Relaxed structures from a DFT study of CH2CO adsorbed on Ru(10-15)

They can include metastable forms and reference structures, such as a clean host or a free molecule. Learned potentials proposed many of the starting structures, and made any amorphous part.

A slab (C2H2ORu80), relaxed in rev-vdW-DF2 with the first 40 atoms held:
85
Lattice="12.5651 0 0 -1.1695 10.7792 0 0 0 22.5" pbc="T T F"
Ru 6.883 0.747 6
Ru 6.591 3.442 6
Ru 6.299 6.136 6
Ru 6.006 8.831 6
Ru 0.308 0.034 6.134
Ru 0.016 2.728 6.134
Ru -0.276 5.423 6.134
Ru -0.569 8.118 6.134
Ru 4.544 1.856 6.804
Ru 4.252 4.551 6.804
Ru 3.96 7.246 6.804
Ru 3.667 9.941 6.804
Ru 10.535 1.143 6.937
Ru 10.242 3.838 6.937
Ru 9.95 6.533 6.937
Ru 9.657 9.227 6.937
Ru 2.498 0.271 7.607
Ru 2.205 2.966 7.607
Ru 1.913 5.661 7.607
Ru 1.621 8.355 7.607
Ru 8.196 2.252 7.741
Ru 7.903 4.947 7.741
Ru 7.611 7.642 7.741
Ru 7.318 10.337 7.741
Ru 0.159 1.381 8.411
Ru -0.134 4.075 8.411
Ru -0.426 6.77 8.411
Ru -0.718 9.465 8.411
Ru 6.149 0.667 8.544
Ru 5.857 3.362 8.544
Ru 5.564 6.057 8.544
Ru 5.272 8.752 8.544
Ru 10.385 2.49 9.214
Ru 10.092 5.185 9.214
Ru 9.8 7.88 9.214
Ru 9.508 10.574 9.214
Ru 3.81 1.777 9.348
Ru 3.518 4.471 9.348
Ru 3.225 7.166 9.348
Ru 2.933 9.861 9.348
Ru 8.356 0.911 10.021
Ru 8.053 3.603 10.007
Ru 7.765 6.3 10.011
Ru 7.467 8.985 10.018
Ru 1.762 0.188 10.112
Ru 1.474 2.884 10.114
Ru 1.179 5.578 10.112
Ru 0.889 8.275 10.112
Ru 5.998 2.013 10.796
Ru 5.703 4.71 10.801
Ru 5.416 7.406 10.797
Ru 5.12 10.101 10.798
Ru 11.973 1.305 10.943
Ru 11.674 3.99 10.937
Ru 11.105 9.38 10.927
Ru 11.383 6.696 10.952
Ru 3.92 0.431 11.643
Ru 3.639 3.132 11.631
Ru 3.337 5.806 11.638
Ru 3.042 8.513 11.645
Ru 9.621 2.428 11.742
Ru 9.335 5.099 11.733
Ru 9.022 7.815 11.831
Ru 8.716 10.506 11.767
Ru 1.581 1.53 12.332
Ru 1.283 4.223 12.324
Ru 1.023 6.916 12.327
Ru 0.708 9.62 12.338
Ru 7.522 0.843 12.471
Ru 7.253 3.516 12.472
Ru 6.941 6.195 12.477
Ru 6.626 8.893 12.48
Ru 11.899 2.673 13.088
Ru 11.619 5.334 13.091
Ru 11.372 8.017 13.127
Ru 11.05 10.738 13.085
Ru 5.304 1.945 13.23
Ru 5.019 4.634 13.236
Ru 4.704 7.323 13.228
Ru 4.418 10.032 13.23
C 9.311 8.621 13.707
O 9.187 9.974 13.822
C 9.916 7.88 14.763
H 9.608 6.842 14.907
H 10.234 8.422 15.664

A slab (C2H2ORu80), relaxed in rev-vdW-DF2 with the first 40 atoms held:
85
Lattice="12.5651 0 0 -1.1695 10.7792 0 0 0 22.5" pbc="T T F"
Ru 6.883 0.747 6
Ru 6.591 3.442 6
Ru 6.299 6.136 6
Ru 6.006 8.831 6
Ru 0.308 0.034 6.134
Ru 0.016 2.728 6.134
Ru -0.276 5.423 6.134
Ru -0.569 8.118 6.134
Ru 4.544 1.856 6.804
Ru 4.252 4.551 6.804
Ru 3.96 7.246 6.804
Ru 3.667 9.941 6.804
Ru 10.535 1.143 6.937
Ru 10.242 3.838 6.937
Ru 9.95 6.533 6.937
Ru 9.657 9.227 6.937
Ru 2.498 0.271 7.607
Ru 2.205 2.966 7.607
Ru 1.913 5.661 7.607
Ru 1.621 8.355 7.607
Ru 8.196 2.252 7.741
Ru 7.903 4.947 7.741
Ru 7.611 7.642 7.741
Ru 7.318 10.337 7.741
Ru 0.159 1.381 8.411
Ru -0.134 4.075 8.411
Ru -0.426 6.77 8.411
Ru -0.718 9.465 8.411
Ru 6.149 0.667 8.544
Ru 5.857 3.362 8.544
Ru 5.564 6.057 8.544
Ru 5.272 8.752 8.544
Ru 10.385 2.49 9.214
Ru 10.092 5.185 9.214
Ru 9.8 7.88 9.214
Ru 9.508 10.574 9.214
Ru 3.81 1.777 9.348
Ru 3.518 4.471 9.348
Ru 3.225 7.166 9.348
Ru 2.933 9.861 9.348
Ru 8.354 0.902 10.016
Ru 8.058 3.601 10.012
Ru 7.767 6.301 10.017
Ru 7.471 8.991 10.001
Ru 1.768 0.194 10.107
Ru 1.476 2.884 10.113
Ru 1.183 5.582 10.112
Ru 0.888 8.272 10.108
Ru 6.001 2.027 10.796
Ru 5.707 4.699 10.801
Ru 5.411 7.395 10.784
Ru 5.112 10.107 10.785
Ru 11.977 1.294 10.942
Ru 11.672 3.993 10.941
Ru 11.39 6.695 10.943
Ru 11.101 9.384 10.939
Ru 3.644 3.13 11.631
Ru 3.35 5.807 11.644
Ru 3.04 8.508 11.635
Ru 3.923 0.428 11.653
Ru 9.631 2.401 11.741
Ru 9.337 5.11 11.74
Ru 9.05 7.808 11.839
Ru 8.76 10.484 11.837
Ru 1.592 1.536 12.325
Ru 1.276 4.23 12.323
Ru 1.006 6.918 12.326
Ru 0.739 9.622 12.303
Ru 7.519 0.84 12.469
Ru 7.269 3.516 12.477
Ru 6.942 6.185 12.472
Ru 6.631 8.9 12.475
Ru 11.91 2.652 13.079
Ru 11.612 5.353 13.079
Ru 11.362 8.026 13.122
Ru 11.064 10.767 13.122
Ru 5.313 1.94 13.227
Ru 5.027 4.633 13.234
Ru 4.694 7.313 13.227
Ru 4.4 10.035 13.23
C 8.913 9.148 13.501
O 10.103 9.277 14.217
C 7.684 9.02 14.311
H 7.644 8.105 14.923
H 7.451 9.91 14.917

A slab (C2H2ORu80), relaxed in rev-vdW-DF2 with the first 40 atoms held:
85
Lattice="12.5651 0 0 -1.1695 10.7792 0 0 0 22.5" pbc="T T F"
Ru 6.883 0.747 6
Ru 6.591 3.442 6
Ru 6.299 6.136 6
Ru 6.006 8.831 6
Ru 0.308 0.034 6.134
Ru 0.016 2.728 6.134
Ru -0.276 5.423 6.134
Ru -0.569 8.118 6.134
Ru 4.544 1.856 6.804
Ru 4.252 4.551 6.804
Ru 3.96 7.246 6.804
Ru 3.667 9.941 6.804
Ru 10.535 1.143 6.937
Ru 10.242 3.838 6.937
Ru 9.95 6.533 6.937
Ru 9.657 9.227 6.937
Ru 2.498 0.271 7.607
Ru 2.205 2.966 7.607
Ru 1.913 5.661 7.607
Ru 1.621 8.355 7.607
Ru 8.196 2.252 7.741
Ru 7.903 4.947 7.741
Ru 7.611 7.642 7.741
Ru 7.318 10.337 7.741
Ru 0.159 1.381 8.411
Ru -0.134 4.075 8.411
Ru -0.426 6.77 8.411
Ru -0.718 9.465 8.411
Ru 6.149 0.667 8.544
Ru 5.857 3.362 8.544
Ru 5.564 6.057 8.544
Ru 5.272 8.752 8.544
Ru 10.385 2.49 9.214
Ru 10.092 5.185 9.214
Ru 9.8 7.88 9.214
Ru 9.508 10.574 9.214
Ru 3.81 1.777 9.348
Ru 3.518 4.471 9.348
Ru 3.225 7.166 9.348
Ru 2.933 9.861 9.348
Ru 8.34 0.902 10.011
Ru 8.056 3.607 10.014
Ru 7.771 6.293 10.012
Ru 7.47 8.985 10.009
Ru 1.771 0.192 10.116
Ru 1.47 2.881 10.108
Ru 1.182 5.583 10.111
Ru 0.889 8.272 10.115
Ru 5.989 2.009 10.789
Ru 5.712 4.7 10.799
Ru 5.412 7.414 10.798
Ru 5.125 10.094 10.798
Ru 11.972 1.307 10.943
Ru 11.675 3.991 10.942
Ru 11.39 6.684 10.949
Ru 11.089 9.382 10.937
Ru 3.932 0.423 11.648
Ru 3.625 3.113 11.64
Ru 3.053 8.514 11.636
Ru 9.638 2.375 11.709
Ru 3.336 5.814 11.652
Ru 9.043 7.802 11.744
Ru 8.745 10.49 11.733
Ru 9.336 5.117 11.844
Ru 1.57 1.53 12.327
Ru 1.299 4.226 12.309
Ru 0.999 6.918 12.331
Ru 0.693 9.618 12.322
Ru 7.535 0.81 12.468
Ru 7.268 3.507 12.522
Ru 6.924 6.239 12.466
Ru 6.679 8.912 12.475
Ru 11.882 2.658 13.114
Ru 11.65 5.359 13.122
Ru 11.321 8.062 13.085
Ru 11.017 10.731 13.082
Ru 5.292 1.921 13.234
Ru 4.985 4.644 13.231
Ru 4.718 7.33 13.228
Ru 4.439 10.023 13.23
C 9.353 4.269 13.695
O 10.505 3.835 14.239
C 8.132 4.106 14.447
H 7.633 5.041 14.743
H 8.166 3.369 15.263

A slab (C2H2ORu80), relaxed in rev-vdW-DF2 with the first 40 atoms held:
85
Lattice="12.5651 0 0 -1.1695 10.7792 0 0 0 22.5" pbc="T T F"
Ru 6.883 0.747 6
Ru 6.591 3.442 6
Ru 6.299 6.136 6
Ru 6.006 8.831 6
Ru 0.308 0.034 6.134
Ru 0.016 2.728 6.134
Ru -0.276 5.423 6.134
Ru -0.569 8.118 6.134
Ru 4.544 1.856 6.804
Ru 4.252 4.551 6.804
Ru 3.96 7.246 6.804
Ru 3.667 9.941 6.804
Ru 10.535 1.143 6.937
Ru 10.242 3.838 6.937
Ru 9.95 6.533 6.937
Ru 9.657 9.227 6.937
Ru 2.498 0.271 7.607
Ru 2.205 2.966 7.607
Ru 1.913 5.661 7.607
Ru 1.621 8.355 7.607
Ru 8.196 2.252 7.741
Ru 7.903 4.947 7.741
Ru 7.611 7.642 7.741
Ru 7.318 10.337 7.741
Ru 0.159 1.381 8.411
Ru -0.134 4.075 8.411
Ru -0.426 6.77 8.411
Ru -0.718 9.465 8.411
Ru 6.149 0.667 8.544
Ru 5.857 3.362 8.544
Ru 5.564 6.057 8.544
Ru 5.272 8.752 8.544
Ru 10.385 2.49 9.214
Ru 10.092 5.185 9.214
Ru 9.8 7.88 9.214
Ru 9.508 10.574 9.214
Ru 3.81 1.777 9.348
Ru 3.518 4.471 9.348
Ru 3.225 7.166 9.348
Ru 2.933 9.861 9.348
Ru 8.344 0.906 10.007
Ru 8.055 3.604 10.013
Ru 7.769 6.287 10.016
Ru 7.466 8.988 10.007
Ru 1.771 0.194 10.112
Ru 1.469 2.889 10.114
Ru 1.179 5.582 10.114
Ru 0.886 8.274 10.112
Ru 5.999 2.009 10.803
Ru 5.708 4.716 10.801
Ru 5.408 7.404 10.806
Ru 5.124 10.101 10.796
Ru 11.966 1.299 10.941
Ru 11.093 9.386 10.934
Ru 11.672 4.003 10.954
Ru 11.384 6.686 10.953
Ru 3.923 0.427 11.64
Ru 3.629 3.123 11.649
Ru 3.34 5.818 11.643
Ru 3.051 8.511 11.644
Ru 9.632 2.387 11.727
Ru 9.062 7.818 11.708
Ru 8.745 10.489 11.741
Ru 9.31 5.092 11.845
Ru 1.576 1.542 12.324
Ru 1.286 4.229 12.334
Ru 1.006 6.938 12.334
Ru 0.702 9.613 12.32
Ru 7.555 0.813 12.472
Ru 7.232 3.473 12.477
Ru 6.984 6.225 12.508
Ru 6.66 8.92 12.468
Ru 11.9 2.644 13.094
Ru 11.628 5.342 13.122
Ru 11.327 8.075 13.093
Ru 11.013 10.728 13.087
Ru 5.306 1.936 13.233
Ru 4.992 4.622 13.234
Ru 4.703 7.339 13.239
Ru 4.437 10.023 13.229
C 9.093 5.285 13.862
O 8.145 6.001 14.315
C 10.236 4.841 14.661
H 10.268 3.739 14.769
H 10.366 5.358 15.625

A slab (C2H2ORu80), relaxed in rev-vdW-DF2 with the first 40 atoms held:
85
Lattice="12.5651 0 0 -1.1695 10.7792 0 0 0 22.5" pbc="T T F"
Ru 6.883 0.747 6
Ru 6.591 3.442 6
Ru 6.299 6.136 6
Ru 6.006 8.831 6
Ru 0.308 0.034 6.134
Ru 0.016 2.728 6.134
Ru -0.276 5.423 6.134
Ru -0.569 8.118 6.134
Ru 4.544 1.856 6.804
Ru 4.252 4.551 6.804
Ru 3.96 7.246 6.804
Ru 3.667 9.941 6.804
Ru 10.535 1.143 6.937
Ru 10.242 3.838 6.937
Ru 9.95 6.533 6.937
Ru 9.657 9.227 6.937
Ru 2.498 0.271 7.607
Ru 2.205 2.966 7.607
Ru 1.913 5.661 7.607
Ru 1.621 8.355 7.607
Ru 8.196 2.252 7.741
Ru 7.903 4.947 7.741
Ru 7.611 7.642 7.741
Ru 7.318 10.337 7.741
Ru 0.159 1.381 8.411
Ru -0.134 4.075 8.411
Ru -0.426 6.77 8.411
Ru -0.718 9.465 8.411
Ru 6.149 0.667 8.544
Ru 5.857 3.362 8.544
Ru 5.564 6.057 8.544
Ru 5.272 8.752 8.544
Ru 10.385 2.49 9.214
Ru 10.092 5.185 9.214
Ru 9.8 7.88 9.214
Ru 9.508 10.574 9.214
Ru 3.81 1.777 9.348
Ru 3.518 4.471 9.348
Ru 3.225 7.166 9.348
Ru 2.933 9.861 9.348
Ru 8.345 0.907 10.021
Ru 8.052 3.603 10.014
Ru 7.763 6.295 10.01
Ru 7.469 8.99 10.013
Ru 1.764 0.193 10.11
Ru 1.477 2.887 10.115
Ru 1.185 5.582 10.114
Ru 0.885 8.274 10.109
Ru 6.005 2.016 10.782
Ru 5.707 4.707 10.791
Ru 5.412 7.415 10.79
Ru 5.122 10.104 10.771
Ru 11.966 1.301 10.935
Ru 11.676 3.995 10.936
Ru 11.382 6.688 10.935
Ru 11.095 9.383 10.934
Ru 3.932 0.429 11.624
Ru 3.033 8.51 11.624
Ru 9.62 2.41 11.745
Ru 3.64 3.117 11.651
Ru 9.335 5.101 11.742
Ru 3.345 5.817 11.66
Ru 9.036 7.799 11.749
Ru 8.744 10.498 11.745
Ru 1.573 1.532 12.325
Ru 1.287 4.23 12.325
Ru 0.987 6.92 12.326
Ru 0.711 9.619 12.315
Ru 7.557 0.82 12.465
Ru 7.243 3.505 12.472
Ru 6.96 6.216 12.465
Ru 6.707 8.89 12.469
Ru 11.889 2.655 13.079
Ru 11.594 5.348 13.079
Ru 11.3 8.044 13.078
Ru 11.009 10.736 13.079
Ru 5.035 4.653 13.225
Ru 4.729 7.332 13.229
Ru 5.271 1.988 13.278
Ru 4.436 9.982 13.325
C 5.469 0.167 15.005
O 5.4 1.372 15.336
C 4.433 9.614 15.482
H 3.537 9.081 15.821
H 5.356 9.346 16.009
